Relaxed structures: amorphous SiO2/HfO2 with an oxide layer of 75% Mg and 25% Sm

Each slab has the added oxide between SiO2 below and HfO2 above. Learned potentials melted, quenched and relaxed it. DFT then relaxed only its middle, for up to 12 steps.

A slab (Hf24Mg6O105Si24Sm2), relaxed in r2SCAN:
161
Lattice="10.5 0 0 0 10.5 0 0 0 28" pbc="T T F"
O 4.651 5.591 5.034
O 7.371 4.934 5.062
O 6.246 7.569 5.248
O 1.428 1.684 5.309
O 9.384 2.866 5.303
O 2.756 3.813 5.27
O 9.777 0.232 5.573
Si 6.162 5.963 5.551
O 4.251 1.66 5.735
Si 10.389 1.69 5.877
O 6.855 2.518 5.913
Si 8.045 3.649 5.89
Si 3.29 5.213 5.852
O 2.093 6.323 5.864
O 6.211 10.37 5.874
Si 2.782 2.344 5.958
O 8.3 8.687 6.022
O 0.492 8.458 6.212
Si 6.706 8.83 6.194
Si 5.757 1.38 6.349
Si 9.676 9.382 6.457
Si 1.117 7.121 6.903
O 6.214 5.723 7.156
O 8.59 4.231 7.33
O 3.717 4.89 7.382
O 10.267 6.33 7.389
O 10.495 1.789 7.509
O 2.528 2.356 7.576
O 6.161 8.542 7.691
O 5.701 1.542 7.961
O 9.468 9.701 8.028
O 0.676 4.146 8.194
Si 9.78 4.975 8.155
Si 5.046 5.304 8.188
O 2.06 7.514 8.174
Si 1.121 2.605 8.35
O 3.731 9.162 8.752
Si 5.087 8.284 8.865
O 4.791 6.67 9.026
O 5.454 4.019 9.113
Si 5.732 2.405 9.299
Si 2.373 8.534 9.389
Si 10.134 9.448 9.467
O 1.246 9.719 9.502
O 9.317 5.341 9.661
O 10.127 7.873 9.869
O 1.357 2.483 9.952
O 7.603 7.316 10.017
O 7.173 2.284 10.063
O 4.647 1.681 10.259
O 5.572 8.801 10.303
Si 9.073 6.78 10.394
O 9.194 10.329 10.427
O 2.616 7.755 10.818
Si 6.643 7.978 11.158
Si 1.522 2.614 11.596
Si 7.382 2.47 11.666
Si 4.496 1.894 11.852
Si 8.567 10.173 11.913
O 9.17 6.567 11.97
O 7.328 9.144 12.028
O 3.121 2.68 12.07
O 8.071 3.856 12.059
O 6.066 6.815 12.077
O 0.848 1.302 12.157
O 5.818 2.848 12.219
O 8.018 1.157 12.343
O 0.987 3.993 12.324
Mg 9.727 4.765 12.421
Mg 6.34 4.887 12.351
Si 2.64 7.574 12.458
O 4.7 0.563 12.731
O 9.651 9.48 12.841
O 3 9.102 12.989
O 1.212 7.172 13.068
O 3.584 6.491 13.259
Mg 9.899 7.636 13.559
Si 4.075 10.041 13.842
Sm 0.937 10.393 13.777
Mg 5.466 7.05 13.952
O 6.352 5.248 14.202
Sm 1.831 5.167 14.343
O 9.824 5.556 14.326
O 5.178 9.072 14.53
O 3.081 0.333 14.819
O 0.323 1.657 15.061
Hf 8.001 5.557 15.167
O 10.427 8.756 15.212
O 7.187 7.485 15.317
O 2.949 3.437 15.472
O 7.995 3.523 15.782
Mg 2.139 1.704 15.873
Hf 9.472 2.221 16.419
Hf 6.093 8.652 16.511
O 4.427 7.665 16.791
O 8.892 0.393 16.856
O 2.049 5.425 16.893
Hf 10.315 9.379 17.019
O 1.663 0.045 17.127
O 5.196 5.134 17.195
O 8.176 5.605 17.159
O 4.854 10.196 17.208
Hf 3.54 3.997 17.272
O 0.561 2.54 17.598
O 5.499 2.612 17.636
Hf 7.027 3.884 17.636
O 1.318 8.035 17.634
Hf 3.108 9.049 17.686
O 9.082 8.261 18.002
O 8.373 2.648 18.247
O 3.138 2.284 18.282
O 6.54 7.73 18.31
Hf 1.613 6.328 18.642
Hf 4.978 1.038 18.707
Hf 4.99 6.499 18.692
Hf 1.437 1.248 18.795
Hf 8.429 6.661 18.801
Mg 8.467 0.802 18.901
O 3.327 7.655 19.091
O 10.322 0.057 19.208
O 3.283 5.093 19.171
O 10.253 5.693 19.163
O 6.672 0.157 19.252
O 6.752 5.23 19.276
O 3.199 10.417 19.252
O 1.495 1.21 20.895
O 4.99 1.209 20.889
O 8.499 1.212 20.887
O 1.496 6.459 20.892
O 4.993 6.46 20.892
O 8.496 6.463 20.889
O 1.494 3.937 21.085
O 4.991 3.938 21.081
O 8.492 3.94 21.082
O 1.496 9.185 21.083
O 4.992 9.188 21.087
O 8.495 9.192 21.083
Hf 3.242 5.057 21.377
Hf 6.742 5.057 21.375
Hf 10.242 5.057 21.375
Hf 3.243 10.306 21.381
Hf 6.743 10.305 21.374
Hf 10.246 10.308 21.376
Hf 1.493 2.473 22.477
Hf 4.991 2.471 22.47
Hf 8.493 2.47 22.47
Hf 1.494 7.721 22.475
Hf 4.993 7.721 22.476
Hf 8.494 7.724 22.471
O 3.244 1.183 22.849
O 6.744 1.182 22.84
O 10.243 1.182 22.847
O 3.243 6.432 22.847
O 6.745 6.432 22.843
O 10.244 6.434 22.843
O 3.243 3.624 22.903
O 6.74 3.621 22.896
O 10.241 3.623 22.901
O 3.242 8.873 22.907
O 6.744 8.873 22.9
O 10.244 8.875 22.901

A slab (Hf24Mg6O105Si24Sm2), relaxed in r2SCAN:
161
Lattice="10.5 0 0 0 10.5 0 0 0 29" pbc="T T F"
O 0.847 8.879 5.428
O 0.932 1.259 5.643
O 0.265 6.257 5.755
O 2.784 7.264 5.77
Si 1.23 7.497 6.198
O 1.045 3.868 6.348
Si 0.783 10.255 6.279
O 8.918 4.305 6.417
O 5.348 8.243 6.38
O 4.71 5.647 6.508
Si 4.135 7.156 6.627
Si 10.377 4.962 6.662
Si 1.398 2.364 6.772
O 9.794 10.191 6.875
O 8.168 1.87 6.998
O 2.973 2.084 7.074
O 4.761 0.127 7.164
O 6.418 3.913 7.195
O 2.071 10.156 7.297
Si 7.937 3.423 7.372
Si 5.804 9.42 7.448
O 7.31 9.97 7.38
Si 8.584 0.428 7.622
Si 3.33 0.616 7.704
Si 5.347 4.935 7.824
O 1.03 7.616 7.827
O 0.608 2.029 8.153
O 10.328 5.417 8.224
O 3.703 7.353 8.186
O 4.253 4.157 8.733
O 5.888 6.121 8.846
O 8.192 3.64 8.945
Si 0.256 6.779 8.993
O 5.713 8.797 8.952
O 9.165 0.664 9.144
Si 4.938 7.411 9.242
O 3.46 0.611 9.311
O 9.514 7.86 9.37
O 1.861 3.671 9.508
Si 0.752 2.513 9.694
Si 3.343 3.909 10.083
Mg 9.975 9.836 10.222
Si 8.783 4.143 10.335
O 1.207 6.601 10.254
O 10.087 3.227 10.546
O 9.048 5.767 10.514
O 1.313 1.248 10.597
Si 2.985 1.064 10.793
O 4.703 7.315 10.805
Si 8.818 7.366 10.825
O 3.674 2.555 10.949
O 3.197 5.153 11.128
O 7.274 7.719 11.143
O 7.756 3.884 11.556
Si 2.005 6.172 11.618
O 9.701 8.385 11.738
Si 5.879 7.326 11.918
O 3.26 0.016 11.96
O 2.485 7.495 12.377
O 6.241 5.848 12.548
O 0.934 5.364 12.567
Si 7.527 4.89 12.798
O 5.247 8.196 13.096
O 8.852 5.797 13.152
Hf 3.114 9.101 13.453
Mg 10.25 8.314 13.621
Si 10.364 5.414 13.789
O 1.259 9.503 13.937
O 7.227 3.918 14.06
O 10.168 4.029 14.553
Mg 5.093 7.188 14.735
O 0.227 6.65 14.778
O 4.424 10.321 14.848
O 4.646 3.635 15.001
O 3.248 7.647 15.146
O 9.209 9.033 15.08
O 8.974 1.209 15.198
O 1.541 1.386 15.211
Si 6.075 4.252 15.259
Hf 0.224 0.026 15.542
O 6.166 5.847 15.497
Hf 8.82 3.059 15.637
Sm 3.533 1.865 15.834
O 5.987 8.416 15.993
Si 5.162 9.797 16.22
O 6.932 3.483 16.411
Mg 9.6 7.434 16.352
Mg 8.157 10.044 16.448
Hf 2.05 7.074 16.643
O 0.833 8.685 16.642
O 6.332 0.349 16.864
O 8.331 5.861 17.229
O 9.846 3.025 17.318
O 3.964 9.838 17.281
O 2.703 5.241 17.377
Hf 6.661 6.964 17.449
O 9.934 0.358 17.458
O 2.223 2.392 17.684
O 0.32 6.016 17.693
O 8.451 8.454 17.655
O 4.88 2.069 17.895
O 5.307 5.627 17.986
Hf 1.133 4.048 18.05
Mg 5.971 3.788 18.176
O 2.654 7.763 18.442
Si 6.243 1.084 18.482
O 6.048 8.708 18.621
O 7.218 2.444 18.751
Sm 0.812 9.418 18.813
O 7.662 0.233 19.032
Hf 9.171 1.822 18.962
Hf 9.242 5.859 19.102
Hf 4.111 9.121 19.21
Hf 3.38 2.094 19.342
Hf 3.737 5.572 19.279
O 2.629 0.173 19.421
O 7.458 6.772 19.44
O 10.009 3.938 19.612
Hf 7.889 8.767 19.555
O 5.184 0.515 19.706
O 2.262 3.994 19.666
O 4.8 3.866 19.801
O 9.999 7.612 19.79
O 10.232 0.486 19.933
O 4.585 7.28 19.961
O 8.901 2.144 21.448
O 3.654 2.146 21.452
O 3.649 5.638 21.454
O 8.898 5.638 21.456
O 3.652 9.136 21.455
O 8.901 9.134 21.454
O 0.927 2.14 21.649
O 6.178 2.139 21.644
O 6.176 9.138 21.649
O 0.924 5.639 21.657
O 6.176 5.638 21.651
O 0.926 9.137 21.652
Hf 5.064 0.389 21.938
Hf 10.315 0.389 21.936
Hf 5.061 3.888 21.937
Hf 10.311 3.888 21.941
Hf 5.061 7.386 21.938
Hf 10.312 7.388 21.944
Hf 2.399 2.139 23.036
Hf 7.649 2.139 23.033
Hf 2.398 5.637 23.041
Hf 7.647 5.637 23.039
Hf 2.397 9.137 23.039
Hf 7.647 9.137 23.037
O 3.692 0.391 23.408
O 8.94 0.391 23.403
O 3.69 3.888 23.41
O 8.94 3.887 23.413
O 3.689 7.387 23.409
O 8.939 7.388 23.414
O 1.252 0.389 23.462
O 6.501 0.39 23.462
O 1.249 3.887 23.468
O 6.499 3.887 23.462
O 1.249 7.39 23.472
O 6.499 7.389 23.465
